Relaxed surfaces of Pb4TiO6 (Cc)

Miller indices refer to the conventional cell with roughly a = 10.7 Å, b = 6.8 Å, c = 12.6 Å, beta = 107.4°. A slab's termination, or an adsorbate's site, needn't be the most stable one. Unless it was free, the lattice is the bulk crystal's, which may come from another functional.

A (111) slab (36 O, 24 Pb and 6 Ti atoms), relaxed in r2SCAN with the first 22 atoms held:
66
Lattice="6.1613 0 0 -0.6015 14.2679 0 0 0 28.3327" pbc="T T F"
Pb 4.043 6.423 12.11
O 5.624 9.238 12.136
Pb 1.587 3.867 12.521
O 4.184 0.938 12.664
Pb 4.368 13.043 12.933
O 5.534 3.734 13.205
Pb 1.804 10.576 13.202
O 0.8 1.253 13.498
O 2.394 5.767 13.488
Ti 5.32 1.972 13.712
O 2.307 12.725 13.77
Ti 5.13 9.015 13.857
O 4.972 7.178 14.094
O 3.669 9.972 14.305
O 0.3 9.859 14.818
O 5.365 13.212 14.946
Pb 1.253 14.169 15.102
Pb 1.628 6.974 15.199
Pb 4.629 4.893 15.253
O 4.835 2.128 15.441
O 0.443 5.308 16.178
Pb 5.066 11.421 16.222
Pb 4.024 6.786 7.58
Pb 0.609 9.316 7.594
O 0.65 11.677 7.639
Pb 1.488 1.846 7.984
O 0.807 3.926 8.224
O 1.874 6.881 8.364
Pb 4.491 13.365 8.521
O 3.698 4.805 8.711
O 4.938 8.498 8.748
O 5.747 1.211 8.977
Ti 1.904 5.117 8.997
Ti 1.137 11.809 9.336
O 1.4 9.941 9.609
O 2.575 12.912 9.772
O 2.684 2.045 9.879
Pb 4.75 2.973 9.979
O -0.291 12.572 10.12
Pb 4.099 9.847 10.413
Pb 0.955 7.812 10.726
O 1.519 5.256 10.752
Pb 2.226 0.346 11.325
O 2.957 8.287 11.573
Pb 1.539 3.399 16.758
O 3.147 6.458 16.905
O 0.938 12.045 17.397
Pb 5.054 0.968 17.517
Pb 1.797 9.949 17.622
O 2.595 0.59 17.872
O -0.102 2.957 18.089
Pb 5.463 7.62 18.068
O 3.707 12.347 18.299
Ti 2.032 13.105 18.447
Ti 2.676 6.015 18.563
O 2.786 4.201 18.667
O -0.169 9.686 18.739
O 1.2 6.942 19.208
O 3.937 6.811 19.648
O 2.945 9.797 19.59
O 4.299 1.633 19.804
Pb 4.932 3.676 19.802
Pb 4.73 11.155 19.909
Pb 2.162 1.339 20.033
O 1.524 13.321 20.118
Pb 2.384 8.126 20.793

A (010) slab (48 O, 32 Pb and 8 Ti atoms), relaxed in r2SCAN with the first 38 atoms held:
88
Lattice="10.3532 0 0 3.5975 12.0969 0 0 0 26.9889" pbc="T T F"
O 6.246 3.808 11.027
O 8.308 6.895 10.959
Pb 10.332 0.005 11.144
Pb 10.146 11.732 11.247
Pb 7.159 9.783 11.346
O 7.938 11.907 11.626
Ti 4.026 8.808 11.722
Pb 10.233 7.789 11.756
Pb 3.258 1.74 11.892
Ti 7.404 2.759 11.926
O 11.316 5.858 12.021
Pb 10.537 3.735 12.301
Pb 3.171 5.684 12.401
Pb 6.955 6.053 12.504
O 13.221 9.856 12.621
O 1.333 0.846 12.689
O 6.634 1.327 12.827
O 5.296 8.084 12.779
O 8.324 3.984 12.956
O 10.122 10.033 14.033
O 3.498 2.036 14.209
O 8.433 7.375 14.162
O 3.132 6.895 14.3
O 11.423 3.808 14.368
Pb 5.156 0.005 14.485
Pb 4.969 11.732 14.588
Pb 12.335 9.783 14.688
O 13.115 11.907 14.968
Pb 5.056 7.789 15.097
Ti 9.203 8.808 15.063
Pb 8.434 1.74 15.233
Ti 2.228 2.759 15.267
O 6.139 5.858 15.363
Pb 5.36 3.735 15.643
Pb 8.347 5.684 15.742
Pb 12.131 6.053 15.845
O 6.509 0.846 16.03
O 8.045 9.856 15.962
O 9.925 9.846 7.153
O 11.3 3.334 7.747
Pb 8.546 12.059 7.682
O 3.498 1.735 7.789
O 8.148 7.499 7.893
Pb 11.945 9.348 7.918
O 3.502 5.608 8.06
Pb 4.812 10.976 8.331
Ti 8.998 8.949 8.439
Pb 8.386 1.382 8.556
Pb 4.554 7.384 8.628
O 12.915 11.3 8.557
Ti 2.076 2.32 8.661
Pb 11.83 5.286 8.777
Pb 4.97 3.924 8.969
Pb 8.066 5.687 9.102
O 6.398 0.652 9.199
O 7.849 10.219 9.169
O 5.92 6 9.439
O 1.338 0.784 9.473
O 10.464 8.574 9.521
O 2.7 3.602 9.868
O 4.93 10.001 10.548
O 8.578 1.954 10.752
O 3.321 7.421 10.782
O 1.522 1.372 16.207
O 10.377 8.003 16.237
O 3.131 3.952 16.44
O 4.499 9.65 17.121
O 8.666 2.525 17.468
O 3.137 6.832 17.516
O 7.719 12.049 17.55
O 6.051 4.171 17.82
O 8.197 6.701 17.79
Pb 9.865 11.735 17.887
Pb 6.768 9.973 18.02
Pb 13.629 11.334 18.212
Ti 3.874 8.368 18.328
Pb 2.755 1.335 18.361
O 11.116 5.252 18.432
Pb 10.185 7.43 18.433
Ti 7.2 2.901 18.55
Pb 3.014 4.928 18.658
O 5.301 11.657 18.929
O 6.349 1.45 19.096
Pb 10.146 3.3 19.071
O 5.297 7.784 19.2
O 13.099 9.383 19.242
Pb 6.747 6.01 19.307
O 8.126 3.798 19.836

A (111) slab (36 O, 24 Pb and 6 Ti atoms), relaxed in r2SCAN with the first 28 atoms held:
66
Lattice="6.1613 0 0 -0.6015 14.2679 0 0 0 28.9273" pbc="T T F"
O 5.976 1.546 11.675
O 4.88 4.899 11.803
Pb 0.768 5.855 11.959
Pb 3.542 10.847 12.11
Pb 0.541 12.928 12.057
O 3.748 8.082 12.298
O 5.517 11.262 13.035
Pb 4.581 3.107 13.079
Pb 0.419 9.4 13.728
O 2 12.216 13.754
Pb 4.124 6.845 14.139
O 0.56 3.915 14.282
Pb 1.346 1.752 14.55
O 1.91 6.712 14.822
Pb 4.342 13.553 14.819
O 3.337 4.23 15.115
O 4.931 8.744 15.106
Ti 1.696 4.949 15.329
O 5.446 1.434 15.387
Ti 1.506 11.992 15.475
O 1.348 10.155 15.711
O 0.045 12.949 15.923
O 2.837 12.837 16.436
O 2.343 1.921 16.563
Pb 4.392 2.878 16.72
Pb 4.165 9.951 16.817
Pb 1.005 7.87 16.871
O 1.211 5.105 17.058
Pb -0.265 14.085 7.589
O 5.248 12.253 8.473
Pb 1.344 6.681 8.717
O 5.161 1.002 8.987
Pb 0.132 10.462 8.957
O 1.907 0.198 9.124
Pb 2.733 12.66 9.069
O 3.367 7.08 9.475
Pb 3.924 4.514 9.833
Pb 1.242 2.181 9.903
O 1.7 4.972 10.108
O 4.493 9.782 10.152
O -0.02 7.365 10.419
O 1.329 11.484 10.541
Ti 4.409 8.036 10.608
Ti 4.565 0.919 10.66
O 3.338 2.318 10.948
O 3.531 13.443 11.035
Pb 2.094 0.098 17.777
O 2.966 8.361 17.883
O 5.7 9.32 18.422
O 4.506 0.832 18.811
Pb 3.749 6.488 18.806
Pb 1.414 4.117 19.088
Pb 1.802 10.749 19.549
O 1.204 1.457 19.699
O 1.75 6.335 19.847
O 5.501 3.54 19.88
Ti 5.564 1.741 19.979
Ti 5.149 9.235 20.127
Pb 4.215 13.086 20.053
O 3.796 10.38 20.441
O 2.056 12.978 20.531
O 4.85 7.472 20.561
O 0.588 9.484 21.033
O 5.492 0.595 21.466
Pb 1.753 0.412 21.61
Pb 0.781 7.196 21.56

A (100) slab (36 O, 24 Pb and 6 Ti atoms), relaxed in r2SCAN with the first 22 atoms held:
66
Lattice="6.6827 0 0 0 12.6205 0 0 0 28.2847" pbc="T T F"
O 2.626 6.308 12.312
O 4.056 12.618 12.312
Pb 4.944 5.956 12.458
Pb 1.739 12.266 12.458
O 6.144 1.765 13.204
O 0.538 8.075 13.204
Ti 5.114 0.329 13.736
Pb 2.248 3.401 13.665
Ti 1.569 6.639 13.736
Pb 4.435 9.711 13.665
O 4.147 4.55 14.048
O 2.536 10.86 14.048
O 0.667 5.046 14.065
O 6.016 11.356 14.065
O 4.215 1.003 15.145
Pb 5.692 3.357 15.105
O 2.468 7.314 15.145
Pb 0.99 9.668 15.105
O 1.868 2.939 15.831
O 4.814 9.249 15.831
Pb 2.148 0.681 15.973
Pb 4.534 6.991 15.973
Pb 5.317 1.519 7.473
Pb 1.366 7.829 7.473
O 0.602 2.341 8.218
O 6.08 8.651 8.218
O 3.746 2.707 8.659
Pb 5.823 4.946 8.655
O 2.936 9.017 8.659
Pb 0.86 11.256 8.655
O 0.987 6.267 8.995
O 5.696 12.577 8.995
O 2.51 0.14 9.135
Ti 2.138 1.944 9.141
O 4.173 6.45 9.135
Ti 4.544 8.254 9.141
Pb 2.516 5.149 10.133
Pb 4.167 11.459 10.133
O 1.624 2.389 10.807
O 5.662 4.511 10.845
O 5.059 8.699 10.807
O 1.02 10.821 10.845
Pb 5.997 2.263 10.927
Pb 0.686 8.573 10.927
Pb 1.762 4.566 17.353
O 6.166 4.941 17.359
Pb 4.92 10.876 17.353
O 0.516 11.251 17.359
O 2.683 0.27 18.237
O 3.999 6.58 18.237
Pb 6.162 1.899 18.42
Pb 0.521 8.209 18.42
Ti 4.982 5.043 18.696
Ti 1.701 11.353 18.696
O 4.281 3.298 18.775
O 2.402 9.609 18.775
O 1.09 3.408 19.243
O 5.593 9.718 19.243
O 5.154 0.702 19.983
Pb 3.063 1.704 19.991
O 1.529 7.012 19.983
Pb 3.619 8.014 19.991
O 5.642 5.494 20.278
O 1.04 11.804 20.278
Pb 0.988 5.059 20.903
Pb 5.695 11.369 20.903

A (110) slab (24 O, 16 Pb and 4 Ti atoms), relaxed in r2SCAN with the first 18 atoms held:
44
Lattice="6.1613 0 0 -3.1388 12.2533 0 0 0 26.2618" pbc="T T F"
Pb 4.943 2.522 10.914
Pb 4.392 6.571 11.269
O 2.343 5.628 11.496
Pb -2.118 10.525 11.521
Ti 2.108 1.338 12.124
O 0.647 2.394 12.165
O 3.439 2.489 12.682
Pb 1.587 8.329 12.893
O 2.394 10.455 13.046
O -1.189 11.99 13.056
Pb 2.043 4.474 13.369
O -0.627 8.472 13.574
O 4.184 5.685 14.163
Pb 1.628 12.232 14.154
Ti -0.841 7.045 14.726
O 0.8 6.299 14.808
Pb -1.532 10.336 15.012
Pb 4.97 3.796 15.25
Pb -1.925 8.858 7.596
O 1.937 9.285 7.906
O -1.352 10.626 8.712
Pb 1.117 0.469 8.797
O 0.59 6.743 8.976
Ti 1.772 8.052 9.231
O 3.504 7.466 9.286
Pb 1.03 11.061 9.39
Pb 1.219 4.779 9.713
O 2.592 0.839 10.437
O 2.883 12.13 10.489
O 1.303 9.114 10.681
O -0.713 4.716 10.771
O 0.545 10.91 15.704
O 0.154 0.179 15.915
O -1.307 7.917 16.182
O 2.943 3.9 16.261
Pb 2.434 1.722 16.542
Pb 1.771 5.711 16.806
O -0.018 4.391 17.107
Pb 1.424 9.49 17.077
Ti 5.776 0.414 17.597
O 4.407 1.664 17.727
O 0.941 1.529 18.317
O 2.274 11.049 18.288
Pb -0.515 3.227 18.857
